Relaxed surfaces of CrAuS2 (P63/mmc)

Miller indices refer to the conventional cell with roughly a = 3.5 Å, c = 14.4 Å. A slab's termination, or an adsorbate's site, needn't be the most stable one. Unless it was free, the lattice is the bulk crystal's, which may come from another functional.

A (10-10) slab (8 Au, 8 Cr and 16 S atoms), relaxed in r2SCAN:
32
Lattice="3.5382 0 0 0 14.2289 0 0 0 25.5153" pbc="T T F"
S 0 8.371 7.232
S 0 12.97 7.233
Au 0 10.67 7.469
Cr 1.769 7.259 8.267
Cr 1.769 14.082 8.267
S 0 1.261 9.152
S 0 5.852 9.153
Au 0 3.557 9.37
Au 1.769 10.671 10.086
S 1.769 8.387 10.273
S 1.769 12.955 10.273
Cr 0 0.004 11.225
Cr 0 7.109 11.225
S 1.769 1.258 12.241
Au 1.769 3.557 12.183
S 1.769 5.856 12.242
S 0 8.373 13.274
Au 0 10.672 13.333
S 0 12.971 13.274
Cr 1.769 7.12 14.29
Cr 1.769 14.225 14.291
S 0 1.274 15.242
S 0 5.842 15.242
Au 0 3.558 15.429
Au 1.769 10.672 16.145
S 1.769 8.377 16.363
S 1.769 12.968 16.363
Cr 0 0.147 17.248
Cr 0 6.97 17.248
Au 1.769 3.558 18.046
S 1.769 1.259 18.282
S 1.769 5.857 18.283

A (21-30) slab (18 Au, 18 Cr and 36 S atoms), relaxed in r2SCAN:
72
Lattice="9.3612 0 0 0 14.2289 0 0 0 24.3173" pbc="T T F"
S 0.77 8.37 7.199
S 0.77 12.973 7.199
Au 0.804 10.671 7.486
Cr 2.631 0.008 7.812
Cr 2.631 7.106 7.812
S 4.562 1.271 7.857
S 4.562 5.844 7.857
Au 4.391 3.557 8.195
S 6.766 8.391 8.297
S 6.766 12.952 8.298
Au 6.871 10.672 8.62
Cr 8.737 7.292 8.766
Cr 8.737 14.051 8.766
S 1.287 1.279 9.143
S 1.287 5.836 9.143
Au 1.53 3.557 9.246
S 3.363 8.391 9.542
Au 3.173 10.672 9.473
S 3.363 12.952 9.542
Cr 5.388 0.004 9.739
Cr 5.388 7.111 9.739
S 7.382 1.256 10.179
S 7.382 5.858 10.179
Au 7.405 3.557 10.263
Au 9.338 10.672 10.565
S 0.03 8.387 10.694
S 0.03 12.957 10.694
Cr 2.01 0.009 11.066
Cr 2.01 7.106 11.066
S 4.023 1.255 11.358
Au 3.99 3.557 11.363
S 4.023 5.86 11.358
S 6.026 8.366 11.73
Au 6.055 10.672 11.732
S 6.026 12.977 11.73
Cr 8.024 0 12.159
Cr 8.024 7.114 12.159
S 0.661 1.251 12.587
Au 0.631 3.557 12.585
S 0.661 5.863 12.587
S 2.663 8.369 12.959
Au 2.696 10.672 12.954
S 2.663 12.974 12.959
Cr 4.676 7.123 13.252
Cr 4.676 14.22 13.252
S 6.657 1.272 13.623
S 6.657 5.842 13.623
Au 6.709 3.557 13.753
S 8.665 8.371 14.138
Au 8.643 10.672 14.054
S 8.665 12.973 14.138
Cr 1.298 7.118 14.578
Cr 1.298 14.225 14.578
S 3.323 1.276 14.775
Au 3.514 3.557 14.844
S 3.323 5.838 14.775
Au 5.157 10.672 15.071
S 5.4 8.393 15.174
S 5.4 12.95 15.175
Cr 7.311 0.178 15.551
Cr 7.311 6.937 15.551
Au 9.176 3.557 15.697
S 9.282 1.276 16.02
S 9.282 5.838 16.02
Au 2.295 10.672 16.122
Cr 4.055 7.123 16.505
S 2.125 8.385 16.46
S 2.125 12.958 16.46
Cr 4.055 14.221 16.505
Au 5.883 3.557 16.831
S 5.917 1.256 17.118
S 5.917 5.859 17.118

A (11-20) slab (12 Au, 12 Cr and 24 S atoms), relaxed in r2SCAN:
48
Lattice="6.1284 0 0 0 14.2289 0 0 0 23.1255" pbc="T T F"
S 4.983 1.269 7.11
S 4.983 5.845 7.11
S 1.145 8.384 7.11
S 1.145 12.96 7.11
Cr 3.064 0 7.404
Cr 3.064 7.114 7.404
Au 4.865 3.557 7.471
Au 1.263 10.672 7.471
Cr 0 0 8.804
Cr 0 7.114 8.804
Au 2.204 3.557 8.94
Au 3.924 10.672 8.94
S 2.013 1.276 8.973
S 2.013 5.838 8.973
S 4.116 8.391 8.973
S 4.116 12.952 8.973
Au 5.085 3.557 10.65
Au 1.043 10.672 10.65
Cr 3.064 0 10.727
S 5.111 1.252 10.653
S 5.111 5.862 10.653
Cr 3.064 7.114 10.727
S 1.017 8.366 10.653
S 1.017 12.977 10.653
Cr 0 0 12.399
Cr 0 7.114 12.399
S 2.047 1.252 12.473
Au 2.021 3.557 12.476
S 2.047 5.862 12.473
S 4.081 8.366 12.473
Au 4.108 10.672 12.476
S 4.081 12.977 12.473
S 5.077 1.276 14.152
Au 5.269 3.557 14.185
S 5.077 5.838 14.152
S 1.051 8.391 14.152
Au 0.86 10.672 14.185
S 1.052 12.952 14.152
Cr 3.064 0 14.321
Cr 3.064 7.114 14.321
Cr 0 0 15.721
Au 1.801 3.557 15.655
Cr 0 7.114 15.721
Au 4.327 10.672 15.655
S 1.919 1.269 16.016
S 1.919 5.845 16.016
S 4.209 8.384 16.016
S 4.209 12.96 16.016

A (10-11) slab (16 Au, 16 Cr and 32 S atoms), relaxed in r2SCAN:
64
Lattice="7.0764 0 0 1.7691 14.5551 0 0 0 26.262" pbc="T T F"
Cr 7.078 0.186 7.599
S 1.777 8.355 7.945
S 5.301 8.363 7.995
S 1.871 1.049 8.392
S 5.208 1.049 8.391
Au 1.785 10.586 8.499
Cr 3.543 7.062 8.779
Cr 7.073 7.084 8.792
Au 5.297 10.535 8.78
S 5.307 12.828 8.901
S 1.771 12.868 8.893
Au 1.577 3.22 9.086
Au 5.501 3.219 9.088
S 1.746 5.516 9.348
S 5.331 5.515 9.35
Cr 3.594 13.902 10.119
Cr 7.022 13.902 10.118
S 3.536 7.763 10.975
S 7.078 7.772 10.988
Au 3.548 10.033 11.324
Au 7.065 10.037 11.337
S 3.539 0.367 11.407
S 7.077 0.368 11.386
Cr 1.766 6.31 11.639
Cr 5.31 6.311 11.639
Au 3.538 2.619 11.863
Au 7.077 2.62 11.851
S 3.527 12.266 11.864
S 7.088 12.27 11.865
S 3.537 4.864 12.357
S 7.077 4.867 12.365
Cr 1.77 13.278 13.12
Cr 5.307 13.252 13.142
S 1.77 7.11 13.905
S 5.307 7.108 13.898
Au 1.769 9.356 14.399
Au 5.307 9.355 14.411
S 3.55 14.264 14.398
S 7.065 14.26 14.397
Cr 3.541 5.665 14.623
Cr 7.074 5.664 14.623
Au 1.759 1.942 14.938
Au 5.319 1.937 14.925
S 1.769 11.608 14.855
S 5.307 11.607 14.876
S 1.771 4.212 15.287
S 5.305 4.203 15.274
Cr 3.483 12.628 16.143
Cr 7.131 12.628 16.144
S 3.561 6.459 16.914
S 7.053 6.46 16.912
Au 3.731 8.755 17.176
Au 6.883 8.756 17.174
S 1.769 13.702 17.361
S 5.306 13.662 17.369
Au 7.087 1.439 17.482
Cr 1.764 4.913 17.483
Cr 5.311 4.89 17.47
Au 3.522 1.389 17.763
S 3.437 10.925 17.87
S 7.176 10.926 17.871
S 3.531 3.62 18.317
S 7.083 3.611 18.267
Cr 5.306 11.788 18.663
